Relaxed point defects in BiSc3S6 (P21/m)

Each is one defect in a periodic cell, named by the atoms that it adds and removes. Nearby atoms may have rearranged, and its site needn't be the most stable one. Unless it was free, the lattice is the bulk crystal's, which may come from another functional.

S in place of one Sc atom (Bi6S37Sc17, charge +1), relaxed in r2SCAN:
60
Lattice="-10.7487 0 -0.002 3.659 0 -10.2483 0 -11.44 0" pbc="T T T"
Sc -3.478 -4.773 -10.235
Sc -3.752 -8.645 -10.045
Sc -3.769 -0.896 -10.04
S 2.265 -8.476 -9.927
S 2.21 -4.77 -9.94
S 2.264 -1.064 -9.928
S -2.3 -6.774 -9.182
S -2.303 -2.763 -9.181
S -2.496 -10.494 -9.027
Bi -7.774 -10.489 -8.251
Bi -7.365 -6.689 -8.265
Bi -7.37 -2.857 -8.261
S -4.857 -4.769 -7.936
S -5.014 -8.505 -7.823
S -5.019 -1.032 -7.818
S 0.427 -10.487 -7.655
S 0.598 -6.677 -7.678
S 0.598 -2.859 -7.678
Sc -3.507 -6.645 -6.861
Sc -3.507 -2.894 -6.864
Sc -3.686 -10.487 -6.815
Sc 0.419 -8.606 -5.979
S -7.718 -4.768 -5.95
Sc 0.454 -4.765 -5.989
Sc 0.417 -0.925 -5.981
S -7.767 -8.607 -5.926
S -7.769 -0.932 -5.928
S -2.173 -8.601 -5.76
S -2.172 -0.936 -5.763
S -2.123 -4.769 -5.718
S -4.927 -6.63 -4.587
S -4.925 -2.903 -4.589
S -4.938 -10.487 -4.512
Sc -7.517 -10.492 -4.172
S 0.612 -10.487 -4.15
Sc -7.516 -6.67 -4.227
S 0.662 -6.672 -4.22
Sc -7.514 -2.869 -4.223
S 0.664 -2.862 -4.218
Sc -3.53 -8.468 -3.643
Sc -3.523 -1.067 -3.647
Sc -3.488 -4.768 -3.452
S -2.095 -10.486 -2.453
S -7.656 -4.77 -2.522
S -7.583 -8.558 -2.449
S -2.17 -6.694 -2.365
S -2.167 -2.842 -2.368
S -7.585 -0.98 -2.446
Bi 0.313 -4.764 -1.981
Bi 0.437 -8.515 -1.915
Bi 0.429 -1.013 -1.912
S -4.627 -0.692 -1.261
S -4.63 -8.838 -1.248
S -4.686 -4.762 -1.147
S -3.427 -10.492 -0.832
S -9.297 -6.62 -0.273
S -9.299 -2.912 -0.271
S -9.402 -10.485 -0.244
Sc -3.44 -6.694 -0.003
Sc -3.443 -2.837 -0.004

S in place of one Sc atom (Bi6S37Sc17, charge -1), loosely relaxed in r2SCAN:
60
Lattice="-10.7487 0 -0.002 3.659 0 -10.2483 0 -11.44 0" pbc="T T T"
Sc -3.515 -4.755 -10.202
Sc 0.031 -2.661 -10.23
S 2.27 -8.51 -9.951
S 2.302 -4.785 -9.943
S 2.258 -1.039 -9.935
S -0.502 -11.332 -9.84
S -2.372 -10.582 -9.143
S -2.282 -6.629 -9.054
S -2.375 -2.805 -9.071
Bi -7.594 -10.47 -8.359
Bi -7.358 -6.684 -8.37
Bi -7.36 -2.879 -8.319
S -4.774 -8.66 -7.987
S -4.89 -4.791 -7.897
S -4.943 -0.96 -7.879
S 0.631 -6.674 -7.711
S 0.603 -2.866 -7.699
S 0.538 -10.455 -7.602
Sc -3.533 -6.71 -6.785
Sc -3.588 -2.878 -6.787
Sc -3.583 -10.506 -6.705
S -7.701 -8.593 -6
Sc 0.447 -8.546 -5.983
S -7.725 -4.765 -5.975
Sc 0.437 -4.771 -6.013
S -7.727 -0.967 -5.992
Sc 0.456 -0.95 -5.985
S -2.13 -8.593 -5.697
S -2.148 -4.771 -5.699
S -2.136 -0.976 -5.742
S -4.902 -10.473 -4.529
S -4.889 -6.674 -4.545
S -4.91 -2.825 -4.509
Sc -7.493 -10.508 -4.269
Sc -7.467 -6.677 -4.274
Sc -7.506 -2.868 -4.26
S 0.65 -2.887 -4.252
S 0.701 -10.485 -4.249
S 0.69 -6.657 -4.247
Sc -3.417 -0.896 -3.491
Sc -3.482 -8.583 -3.375
Sc -3.517 -4.745 -3.432
S -7.676 -8.596 -2.575
S -7.741 -0.973 -2.575
S -7.62 -4.775 -2.539
S -2.078 -10.521 -2.421
S -2.129 -6.643 -2.345
S -2.179 -2.815 -2.303
Bi 0.327 -8.614 -1.957
Bi 0.38 -4.788 -1.99
Bi 0.17 -0.903 -2.004
S -4.955 -0.893 -1.312
S -4.775 -8.482 -1.226
S -4.7 -4.68 -1.126
S -9.359 -10.522 -0.328
S -9.219 -6.676 -0.328
S -9.292 -2.882 -0.321
Sc -7.057 -8.477 -0.076
Sc -3.547 -6.706 -0.06
Sc -7.413 -1.04 -0.009

S in place of one Sc atom (Bi6S37Sc17, charge -3), relaxed in r2SCAN:
60
Lattice="-10.7487 0 -0.002 3.659 0 -10.2483 0 -11.44 0" pbc="T T T"
Sc -3.558 -8.503 -10.249
S 2.216 -8.576 -9.961
S 2.073 -4.775 -10.023
Sc -3.542 -0.895 -10.03
S 2.187 -0.92 -9.922
S -2.352 -6.598 -9.151
S -2.293 -10.366 -9.095
S -2.376 -2.899 -9.084
Bi -7.411 -10.463 -8.175
Bi -7.56 -6.743 -8.169
Bi -7.576 -2.877 -8.18
S -4.898 -8.535 -7.967
S -4.933 -4.746 -7.894
S -4.899 -0.9 -7.864
S 0.586 -10.471 -7.714
S 0.514 -6.665 -7.726
S 0.481 -2.884 -7.748
Sc -3.578 -6.63 -6.869
Sc -3.461 -10.437 -6.799
Sc -3.555 -2.842 -6.813
S -7.818 -1.056 -6.251
S -7.721 -8.503 -6.083
Sc 0.485 -8.626 -5.958
S -7.767 -4.743 -5.999
Sc 0.416 -4.739 -5.998
Sc 0.389 -0.908 -5.967
S -2.081 -8.483 -5.778
S -2.137 -4.752 -5.74
S -2.184 -0.952 -5.693
S -4.823 -10.232 -4.769
S -4.902 -6.637 -4.583
S -4.925 -2.955 -4.631
S 0.701 -10.514 -4.253
Sc -7.476 -6.692 -4.253
S 0.681 -6.673 -4.295
S 0.67 -2.814 -4.29
Sc -7.448 -2.662 -4.263
Sc -3.455 -8.548 -3.543
Sc -3.484 -4.751 -3.482
Sc -3.968 -0.82 -3.468
S -6.65 -0.29 -3.45
S -7.72 -4.753 -2.611
S -7.6 -8.486 -2.509
S -2.229 -10.545 -2.381
S -2.137 -6.636 -2.424
S -2.254 -2.74 -2.421
S -7.795 -1.42 -2.156
Bi 0.579 -8.568 -2.069
Bi 0.017 -0.858 -1.992
Bi 0.294 -4.718 -1.932
S -4.789 -4.746 -1.256
S -4.697 -8.557 -1.242
S -4.755 -0.932 -1.011
S -9.323 -10.494 -0.341
S -9.367 -6.603 -0.303
S -9.425 -2.897 -0.278
Sc -3.5 -6.63 -0.124
Sc -3.518 -2.898 -0.104
Sc -3.48 -10.429 -0.048
Sc -7.329 -4.72 -0.021

S in place of one Sc atom (Bi6S37Sc17, charge -5), loosely relaxed in r2SCAN:
60
Lattice="-10.7487 0 -0.002 3.659 0 -10.2483 0 -11.44 0" pbc="T T T"
S -5.134 -10.31 -10.152
Sc -3.735 -4.766 -10.239
Sc -3.74 -1.081 -10.226
S 2.122 -4.722 -9.992
S 2.368 -0.9 -9.995
S 2.424 -8.719 -9.909
Sc -3.222 -8.783 -9.625
S -1.95 -10.979 -9.163
S -2.429 -2.922 -9.098
S -2.418 -6.499 -8.982
Bi -7.141 -6.696 -8.352
Bi -7.106 -2.81 -8.374
Bi -7.19 -10.447 -8.108
S -5.023 -1.088 -7.905
S 0.812 -10.604 -7.777
S 0.542 -6.735 -7.775
S -5.01 -4.708 -7.844
S 0.528 -2.901 -7.802
S -5.122 -8.301 -7.726
S -2.233 -9.737 -7.494
Sc -3.547 -2.801 -6.764
Sc -3.63 -6.595 -6.666
Sc 0.105 -8.688 -6.226
Sc 0.423 -4.828 -6.076
Sc 0.352 -1.09 -6.076
S -7.934 -8.605 -6.014
S -7.777 -4.808 -6.006
S -7.78 -1.011 -5.968
S -2.211 -4.71 -5.662
S -2.15 -1.078 -5.65
S -2.231 -8.182 -5.351
S -5.034 -2.864 -4.565
S -5.049 -10.451 -4.467
S 0.563 -10.518 -4.483
S -5.075 -6.617 -4.457
S 0.602 -2.975 -4.374
Sc -7.677 -6.723 -4.253
S 0.565 -6.692 -4.331
Sc -7.629 -2.906 -4.269
Sc -7.534 -10.475 -4.248
Sc -3.623 -0.925 -3.587
Sc -3.717 -8.553 -3.405
Sc -3.616 -4.738 -3.435
S -7.755 -4.795 -2.576
S -2.27 -10.49 -2.47
S -7.597 -8.622 -2.543
S -7.814 -0.947 -2.547
S -2.292 -2.882 -2.398
S -2.282 -6.627 -2.286
Bi 0.068 -0.618 -2.194
Bi 0.081 -4.898 -1.998
Bi 0.505 -9.066 -1.84
S -4.872 -4.741 -1.182
S -4.751 -0.984 -1.228
S -4.666 -8.586 -0.936
S -9.34 -2.914 -0.393
S -9.329 -6.524 -0.339
Sc -3.32 -10.582 -0.068
Sc -3.536 -2.887 -0.098
Sc -3.563 -6.531 -0.014

S in place of one Sc atom (Bi6S37Sc17, charge -2, atomic moments summing to 0.7 μB), loosely relaxed in r2SCAN:
60
Lattice="-10.7487 0 -0.002 3.659 0 -10.2483 0 -11.44 0" pbc="T T T"
Sc -3.551 -8.514 -10.236
Sc -3.64 -4.729 -10.237
Sc -3.597 -0.916 -10.095
S 2.121 -4.711 -9.993
S 2.229 -8.592 -9.948
S 2.161 -0.93 -9.909
S -2.314 -10.413 -9.105
S -2.35 -6.608 -9.125
S -2.353 -2.861 -9.092
Bi -7.407 -10.429 -8.197
Bi -7.549 -6.758 -8.173
Bi -7.48 -2.889 -8.224
S -4.908 -8.547 -7.958
S -4.932 -4.731 -7.893
S -4.909 -0.911 -7.867
S 0.583 -10.491 -7.701
S 0.523 -6.659 -7.734
S 0.532 -2.836 -7.72
Sc -3.473 -10.435 -6.809
Sc -3.583 -6.634 -6.849
Sc -3.547 -2.843 -6.817
S -7.724 -8.52 -6.083
S -7.774 -1.045 -6.096
Sc 0.475 -8.626 -5.965
S -7.762 -4.767 -6.01
Sc 0.411 -4.733 -6.007
Sc 0.395 -0.911 -5.933
S -2.091 -8.483 -5.778
S -2.142 -4.757 -5.738
S -2.182 -0.949 -5.691
S -4.795 -10.237 -4.727
S -4.897 -6.636 -4.561
S -4.927 -2.957 -4.628
Sc -7.476 -6.726 -4.253
S 0.686 -6.673 -4.287
S 0.643 -2.861 -4.276
Sc -7.473 -2.845 -4.274
S 0.664 -10.495 -4.244
S -6.762 -0.242 -3.62
Sc -3.434 -8.527 -3.522
Sc -3.48 -4.746 -3.472
Sc -3.867 -0.846 -3.535
S -7.694 -4.792 -2.58
S -7.585 -8.521 -2.5
S -2.228 -10.535 -2.359
S -2.123 -6.613 -2.382
S -2.256 -2.726 -2.412
S -7.9 -1.347 -2.306
Bi 0.592 -8.574 -2.076
Bi -0.06 -0.839 -1.993
Bi 0.316 -4.743 -1.929
S -4.69 -8.536 -1.224
S -4.767 -4.722 -1.228
S -4.821 -0.895 -1.135
S -9.338 -10.51 -0.336
S -9.349 -6.609 -0.29
S -9.37 -2.857 -0.29
Sc -3.51 -6.612 -0.101
Sc -3.538 -2.831 -0.086
Sc -3.52 -10.432 -0.04

S in place of one Bi atom (Bi5S37Sc18, charge +1), loosely relaxed in r2SCAN:
60
Lattice="-10.7487 0 -0.002 3.659 0 -10.2483 0 -11.44 0" pbc="T T T"
Sc -3.561 -8.584 -10.172
Sc -3.557 -0.972 -10.171
S 2.247 -8.831 -9.885
S 2.228 -4.768 -9.859
S 2.252 -0.715 -9.89
S -2.355 -6.64 -9.077
S -2.354 -2.909 -9.073
S -2.336 -10.493 -9.045
S 2.548 -10.494 -8.648
Bi -7.22 -6.703 -8.173
Bi -7.209 -2.81 -8.182
S -4.917 -8.53 -7.884
S -4.981 -4.769 -7.93
S -4.915 -1.008 -7.886
S 0.569 -10.493 -7.85
S 0.616 -6.684 -7.735
S 0.616 -2.85 -7.73
Sc -3.649 -10.486 -6.794
Sc -3.538 -6.703 -6.779
Sc -3.538 -2.836 -6.775
S -7.748 -8.543 -6.002
Sc 0.452 -8.462 -5.963
S -7.731 -4.77 -6.022
Sc 0.421 -4.768 -6.042
Sc 0.448 -1.071 -5.963
S -7.747 -0.996 -6
S -2.134 -8.605 -5.733
S -2.144 -4.769 -5.688
S -2.136 -0.932 -5.73
S -4.909 -10.484 -4.523
S -4.899 -6.66 -4.527
S -4.898 -2.873 -4.525
Sc -7.467 -10.489 -4.375
S 0.687 -10.487 -4.326
S 0.653 -6.652 -4.251
Sc -7.492 -6.65 -4.238
Sc -7.494 -2.891 -4.242
S 0.654 -2.884 -4.249
Sc -3.477 -8.582 -3.464
Sc -3.478 -0.949 -3.462
Sc -3.489 -4.766 -3.446
S -7.614 -8.605 -2.553
S -7.612 -0.934 -2.553
S -7.72 -4.771 -2.542
S -2.182 -10.486 -2.39
S -2.134 -6.7 -2.219
S -2.132 -2.833 -2.223
Bi 0.537 -8.64 -2.031
Bi 0.542 -0.891 -2.038
Bi 0.108 -4.769 -1.864
S -4.779 -8.508 -1.208
S -4.791 -4.758 -1.211
S -4.778 -1.01 -1.203
S -9.275 -10.488 -0.263
S -9.348 -6.702 -0.314
S -9.346 -2.833 -0.32
Sc -3.681 -10.473 -0.206
Sc -3.614 -6.593 -0.017
Sc -7.256 -4.777 -0.005
Sc -3.61 -2.921 -0.013

Sc in place of one S atom (Bi6S35Sc19, charge +1), loosely relaxed in r2SCAN:
60
Lattice="-10.7487 0 -0.002 3.659 0 -10.2483 0 -11.44 0" pbc="T T T"
Sc -3.608 -8.507 -10.18
Sc -3.497 -4.733 -10.23
Sc -3.603 -0.869 -10.194
S 2.247 -1.021 -9.985
S 2.098 -8.525 -9.942
S 2.281 -4.75 -9.881
S -2.304 -6.636 -9.107
S -2.315 -2.804 -9.06
S -2.302 -10.331 -9.005
Bi -7.09 -2.757 -8.33
Sc -0.952 -0.837 -8.296
Bi -7.397 -6.795 -8.185
Bi 2.255 -10.642 -8.038
S -4.941 -8.481 -7.894
S -4.901 -4.709 -7.94
S -4.91 -0.96 -7.887
S 0.574 -6.685 -7.688
S 0.628 -2.763 -7.679
Sc -3.712 -10.391 -6.791
Sc -3.528 -6.634 -6.835
Sc -3.548 -2.858 -6.781
S -7.802 -8.571 -5.986
S -7.695 -4.766 -6.011
Sc 0.464 -4.716 -6.033
S -7.658 -0.975 -5.911
S -2.021 -0.855 -5.926
S -2.148 -8.563 -5.768
Sc 0.396 -8.385 -5.836
S -2.117 -4.733 -5.723
Sc 0.592 -1.108 -5.685
S -4.907 -6.626 -4.593
S -4.884 -10.474 -4.499
S -4.863 -2.795 -4.532
S 0.721 -10.446 -4.295
Sc -7.444 -10.481 -4.233
Sc -7.469 -6.63 -4.236
S 0.681 -6.594 -4.214
Sc -7.421 -2.927 -4.198
S 0.739 -2.979 -4.148
Sc -3.476 -8.486 -3.536
Sc -3.483 -4.741 -3.476
Sc -3.526 -0.939 -3.352
S -2.066 -10.452 -2.542
S -7.648 -8.56 -2.525
S -7.649 -4.797 -2.509
S -7.569 -0.938 -2.516
S -2.114 -6.608 -2.37
S -2.073 -2.834 -2.433
Bi 0.46 -8.629 -1.887
Bi 0.224 -4.842 -1.905
Bi 0.475 -0.89 -1.891
S -4.754 -8.472 -1.299
S -4.698 -4.7 -1.196
S -4.613 -0.912 -0.959
Sc -3.332 -10.256 -0.413
S -9.319 -6.677 -0.264
S -9.238 -2.838 -0.324
S -9.332 -10.456 -0.217
Sc -3.495 -6.634 -0.061
Sc -3.244 -2.959 -0.127

Sc in place of one S atom (Bi6S35Sc19, charge +3), loosely relaxed in r2SCAN:
60
Lattice="-10.7487 0 -0.002 3.659 0 -10.2483 0 -11.44 0" pbc="T T T"
Sc -3.819 -0.905 -10.238
S 2.286 -4.722 -9.952
S 2.359 -0.863 -9.991
S -2.468 -10.465 -9.074
S -2.349 -6.572 -9.116
S -2.467 -2.784 -9.076
Bi -7.251 -10.058 -8.438
Bi -7.418 -6.917 -8.348
Bi -7.126 -2.775 -8.304
Sc -1.189 -0.922 -8.206
S -4.906 -8.505 -7.939
S -4.931 -4.697 -7.931
S -4.964 -0.944 -7.871
S 0.594 -10.519 -7.805
S 0.614 -6.697 -7.837
S 0.586 -2.69 -7.759
Sc -3.535 -6.579 -6.789
Sc -3.679 -10.38 -6.734
Sc -3.657 -2.883 -6.741
Sc 0.409 -8.546 -6.102
Sc 0.477 -4.71 -6.088
S -7.734 -8.55 -6.019
S -7.722 -4.658 -6.028
S -7.543 -0.948 -5.917
S -2.045 -0.884 -5.862
Sc 0.777 -0.921 -5.846
S -2.157 -8.532 -5.748
S -2.116 -4.719 -5.739
S -4.842 -10.431 -4.46
S -4.868 -6.613 -4.544
S -4.849 -2.784 -4.467
Sc -7.447 -6.549 -4.359
Sc -7.399 -10.477 -4.259
S 0.748 -10.396 -4.296
S 0.692 -6.64 -4.35
S 0.72 -2.853 -4.29
Sc -7.445 -2.842 -4.201
Sc -3.459 -4.737 -3.476
Sc -3.436 -8.476 -3.445
Sc -3.469 -0.894 -3.41
S -7.517 -8.484 -2.588
S -7.664 -4.781 -2.551
S -1.99 -2.783 -2.511
S -7.604 -0.887 -2.52
S -2.009 -10.409 -2.412
S -2.093 -6.617 -2.278
Bi 0.624 -8.481 -2.212
Bi 0.268 -4.79 -1.987
Bi 0.277 -0.889 -1.989
S -4.714 -4.528 -1.204
S -4.598 -8.537 -1.098
S -4.584 -0.923 -1.006
S -9.282 -10.366 -0.38
S -9.299 -2.824 -0.36
S -9.295 -6.66 -0.341
Sc -3.254 -10.463 -0.224
Sc -3.084 -2.846 -0.227
Sc -3.606 -6.425 -0.103
Sc -7.177 -8.468 -0.004
Sc -7.268 -4.737 -0.015

Sc in place of one S atom (Bi6S35Sc19, charge +5), loosely relaxed in r2SCAN:
60
Lattice="-10.7487 0 -0.002 3.659 0 -10.2483 0 -11.44 0" pbc="T T T"
S 2.184 -4.724 -9.95
S 2.428 -8.7 -9.852
S 2.32 -0.888 -9.893
S -2.409 -6.66 -9.071
S -2.446 -3.1 -9.081
Bi -6.81 -10.399 -8.418
Bi -7.416 -2.917 -8.33
Bi -7.562 -6.644 -8.205
Sc -1.54 -1.024 -8.194
S -4.203 -0.663 -8.067
S -4.69 -8.698 -7.936
S -5.036 -4.757 -7.892
S -0.122 -10.47 -7.768
S 0.513 -6.648 -7.76
S 0.446 -2.689 -7.726
Sc -3.615 -6.628 -6.745
Sc -3.715 -2.971 -6.698
Sc -3.427 -10.31 -6.399
S -7.789 -8.581 -6.119
Sc 0.362 -8.558 -6.053
S -7.851 -4.724 -6.073
S -7.627 -0.913 -6.089
Sc 0.325 -4.726 -6.033
Sc 0.62 -0.896 -5.872
S -2.22 -4.743 -5.695
S -2.076 -1.022 -5.64
S -2.154 -8.395 -5.504
S -4.918 -10.447 -4.45
S -4.968 -6.656 -4.513
S -4.94 -2.833 -4.482
Sc -7.501 -10.45 -4.334
S 0.678 -10.419 -4.297
Sc -7.534 -6.655 -4.338
S 0.62 -6.652 -4.296
S 0.644 -2.853 -4.266
Sc -7.505 -2.846 -4.309
Sc -3.544 -4.8 -3.431
Sc -3.615 -0.938 -3.364
Sc -3.598 -8.495 -3.299
S -7.616 -0.939 -2.698
S -7.649 -8.53 -2.622
S -7.709 -4.768 -2.59
S -2.117 -10.515 -2.42
S -2.193 -2.77 -2.347
S -2.186 -6.674 -2.238
Bi 0.384 -8.57 -2.075
Bi 0.376 -4.846 -2.094
Bi 0.057 -1.012 -1.986
S -4.816 -4.72 -1.223
S -4.764 -8.726 -0.958
S -4.801 -0.777 -0.614
S -9.081 -10.522 -0.426
S -9.329 -6.699 -0.315
S -9.367 -2.873 -0.337
Sc -7.439 -1.243 -0.294
Sc -3.1 -10.41 -0.063
Sc -7.293 -8.425 -0.084
Sc -3.447 -2.95 -0.101
Sc -3.68 -6.615 -0.043
Sc -7.358 -4.886 -0.013

Sc in place of one S atom (Bi6S35Sc19, charge -1), loosely relaxed in r2SCAN:
60
Lattice="-10.7487 0 -0.002 3.659 0 -10.2483 0 -11.44 0" pbc="T T T"
Sc 0.05 -10.47 -10.243
Sc -3.286 -8.174 -10.209
Sc -3.236 -1.367 -10.24
Sc -3.71 -4.758 -10.131
S 2.078 -8.532 -9.906
S 2.262 -4.774 -9.94
S 2.13 -1.002 -9.948
S -2.524 -10.492 -9.374
S -2.234 -6.465 -8.913
S -2.226 -3.081 -8.896
Bi -7.109 -10.473 -8.629
Bi -7.416 -2.803 -8.308
Bi -7.484 -6.674 -8.217
S -4.894 -0.868 -8.204
S -4.875 -8.656 -8.15
S -5.003 -4.764 -7.815
S 0.293 -10.493 -7.692
S 0.594 -6.671 -7.715
S 0.632 -2.868 -7.718
Sc -3.515 -10.491 -6.863
Sc -3.603 -2.906 -6.755
Sc -3.624 -6.642 -6.743
Sc 0.428 -8.612 -6.009
Sc 0.417 -4.776 -5.974
Sc 0.44 -0.932 -6.027
S -7.756 -8.562 -5.918
S -7.752 -4.79 -5.938
S -7.742 -0.99 -5.92
S -2.209 -8.559 -5.751
S -2.217 -4.776 -5.702
S -2.202 -0.984 -5.749
S -4.909 -10.492 -4.615
S -5.018 -6.715 -4.557
S -5.007 -2.83 -4.554
Sc -7.517 -10.507 -4.265
S 0.643 -10.494 -4.289
S 0.601 -6.655 -4.291
S 0.617 -2.911 -4.293
Sc -7.631 -6.71 -4.197
Sc -7.601 -2.85 -4.222
Sc -3.526 -8.532 -3.507
Sc -3.512 -1.003 -3.507
Sc -3.606 -4.782 -3.435
S -7.661 -4.77 -2.504
S -7.712 -8.76 -2.363
S -2.233 -6.616 -2.399
S -2.226 -2.948 -2.398
S -7.738 -0.811 -2.362
S -2.255 -10.485 -2.331
Bi 0.37 -4.726 -1.994
Bi 0.091 -0.643 -1.935
Bi 0.231 -8.753 -1.689
S -4.711 -8.495 -1.187
S -4.811 -4.755 -1.173
S -4.677 -1.034 -1.183
Sc -8.64 -10.542 -0.358
S -9.258 -6.61 -0.262
S -9.273 -2.882 -0.304
Sc -3.473 -6.609 -0.086
Sc -3.455 -2.925 -0.064

Sc in place of one S atom (Bi6S35Sc19, charge -3), loosely relaxed in r2SCAN:
60
Lattice="-10.7487 0 -0.002 3.659 0 -10.2483 0 -11.44 0" pbc="T T T"
Sc -3.619 -4.791 -10.183
Sc -3.451 -1.009 -10.162
Sc 0.138 -10.481 -10.103
Sc -3.439 -8.543 -10.143
S 1.968 -8.449 -9.854
S 2.164 -4.766 -9.933
S 1.979 -1.092 -9.846
Bi -6.162 -10.478 -9.632
S -2.306 -10.501 -9.027
S -2.296 -6.608 -9.024
S -2.306 -2.947 -9.042
Bi -7.501 -6.736 -8.217
Bi -7.484 -2.799 -8.2
S -4.927 -4.769 -7.856
S -4.796 -8.552 -7.846
S -4.807 -0.994 -7.847
S 0.557 -6.643 -7.656
S 0.551 -2.878 -7.657
S 0.494 -10.481 -7.588
Sc -3.538 -6.652 -6.779
Sc -3.53 -2.887 -6.793
Sc -3.469 -10.494 -6.747
S -7.717 -1.046 -6.05
Sc 0.475 -8.606 -5.968
S -7.719 -8.482 -6.043
S -7.759 -4.765 -5.971
Sc 0.471 -0.92 -5.967
Sc 0.41 -4.754 -5.906
S -2.162 -4.768 -5.656
S -2.129 -8.551 -5.618
S -2.131 -0.987 -5.618
S -4.848 -10.485 -4.554
S -4.984 -6.689 -4.582
S -4.985 -2.834 -4.587
Sc -7.401 -10.494 -4.532
Sc -7.568 -2.839 -4.255
S 0.783 -10.487 -4.225
Sc -7.566 -6.696 -4.24
S 0.636 -6.663 -4.215
S 0.634 -2.86 -4.215
Sc -3.665 -4.758 -3.471
Sc -3.58 -8.532 -3.442
Sc -3.584 -0.997 -3.448
S -7.444 -8.578 -2.584
S -7.491 -0.95 -2.581
S -7.706 -4.754 -2.523
S -2.34 -6.572 -2.383
S -2.331 -2.942 -2.384
S -2.209 -10.484 -2.283
Sc -8.767 -10.459 -1.946
Bi 0.367 -4.775 -1.921
Bi -0.157 -8.518 -1.719
Bi -0.136 -1.025 -1.665
S -4.869 -4.766 -1.198
S -4.717 -8.605 -1.105
S -4.722 -0.922 -1.11
S -9.312 -6.674 -0.293
S -9.32 -2.857 -0.279
Sc -3.567 -6.622 -0.039
Sc -3.571 -2.908 -0.037

Sc in place of one S atom (Bi6S35Sc19, charge +2, atomic moments summing to 0.7 μB), loosely relaxed in r2SCAN:
60
Lattice="-10.7487 0 -0.002 3.659 0 -10.2483 0 -11.44 0" pbc="T T T"
Sc -3.533 -8.473 -10.241
Sc -3.618 -4.731 -10.241
Sc -3.747 -0.917 -10.225
S 2.291 -4.727 -9.963
S 2.36 -0.866 -9.99
S -2.461 -10.425 -9.063
S -2.348 -6.578 -9.113
S -2.453 -2.831 -9.06
Bi -7.266 -10.047 -8.449
Bi -7.412 -6.914 -8.363
Bi -7.146 -2.772 -8.291
Sc -1.168 -0.913 -8.25
S -4.911 -8.503 -7.93
S -4.94 -4.703 -7.914
S -4.953 -0.939 -7.883
S 0.613 -10.488 -7.81
S 0.617 -6.688 -7.835
S 0.602 -2.729 -7.77
Sc -3.532 -6.579 -6.792
Sc -3.664 -10.393 -6.734
Sc -3.638 -2.867 -6.749
Sc 0.419 -8.545 -6.11
Sc 0.481 -4.7 -6.088
S -7.727 -8.543 -6.016
S -7.719 -4.666 -6.021
S -7.581 -0.952 -5.947
S -2.062 -0.881 -5.854
Sc 0.684 -0.914 -5.895
S -2.149 -8.529 -5.741
S -2.111 -4.719 -5.737
S -4.849 -10.429 -4.461
S -4.869 -6.615 -4.543
S -4.859 -2.788 -4.47
Sc -7.413 -10.499 -4.281
S 0.747 -10.394 -4.292
S 0.696 -6.642 -4.344
Sc -7.451 -6.548 -4.345
S 0.711 -2.85 -4.285
Sc -7.463 -2.828 -4.217
Sc -3.461 -4.731 -3.476
Sc -3.437 -8.481 -3.441
Sc -3.48 -0.896 -3.403
S -7.514 -8.496 -2.591
S -7.651 -4.768 -2.549
S -2.003 -2.782 -2.496
S -7.601 -0.888 -2.525
S -2.012 -10.414 -2.407
S -2.095 -6.617 -2.284
Bi 0.627 -8.495 -2.216
Bi 0.284 -4.774 -1.99
Bi 0.296 -0.894 -1.99
S -4.709 -4.541 -1.207
S -4.592 -8.536 -1.102
S -4.601 -0.913 -0.988
S -9.276 -10.37 -0.384
S -9.296 -2.823 -0.354
S -9.289 -6.657 -0.345
Sc -3.248 -10.459 -0.199
Sc -3.107 -2.841 -0.2
Sc -3.598 -6.433 -0.103

Sc in place of one S atom (Bi6S35Sc19, charge +4, atomic moments summing to 0.6 μB), loosely relaxed in r2SCAN:
60
Lattice="-10.7487 0 -0.002 3.659 0 -10.2483 0 -11.44 0" pbc="T T T"
Sc -3.529 -8.46 -10.234
S 2.381 -0.857 -9.989
S 2.319 -4.716 -9.942
S -2.467 -10.458 -9.073
S -2.342 -6.564 -9.107
S -2.538 -2.779 -9.046
Bi -7.157 -10.208 -8.374
Bi -7.147 -2.753 -8.357
Bi -7.322 -6.64 -8.177
Sc -1.196 -0.933 -8.234
S -4.905 -8.503 -7.928
S 0.668 -6.723 -7.868
S -4.965 -4.739 -7.937
S -5.008 -0.869 -7.9
S 0.6 -10.537 -7.814
S 0.573 -2.707 -7.782
Sc -3.511 -6.605 -6.776
Sc -3.635 -10.348 -6.716
Sc -3.684 -2.88 -6.72
Sc 0.429 -8.564 -6.118
S -7.737 -4.724 -6.07
Sc 0.442 -4.731 -6.121
S -7.723 -8.547 -6.023
S -7.554 -0.926 -5.948
S -2.061 -0.899 -5.878
Sc 0.756 -0.929 -5.859
S -2.131 -8.524 -5.725
S -2.137 -4.703 -5.744
S -4.839 -10.43 -4.463
S -4.872 -6.613 -4.545
S -4.864 -2.78 -4.462
S 0.685 -6.648 -4.358
Sc -7.4 -10.462 -4.26
S 0.744 -10.403 -4.304
Sc -7.45 -6.598 -4.323
S 0.732 -2.881 -4.322
Sc -7.442 -2.836 -4.21
Sc -3.469 -4.738 -3.466
Sc -3.444 -8.473 -3.432
Sc -3.475 -0.89 -3.4
S -7.536 -8.5 -2.568
S -7.661 -4.78 -2.567
S -1.985 -2.782 -2.516
S -7.593 -0.899 -2.543
S -2.014 -10.413 -2.398
S -2.098 -6.608 -2.266
Bi 0.592 -8.485 -2.228
Bi 0.287 -4.796 -2.007
Bi 0.285 -0.894 -2.011
S -4.719 -4.507 -1.19
S -4.613 -8.534 -1.103
S -4.579 -0.933 -0.97
S -9.281 -10.372 -0.387
S -9.291 -2.822 -0.373
S -9.321 -6.674 -0.338
Sc -3.265 -10.445 -0.214
Sc -3.063 -2.849 -0.235
Sc -3.626 -6.428 -0.107
Sc -7.268 -4.743 -0.026
Sc -7.476 -0.894 -0.012
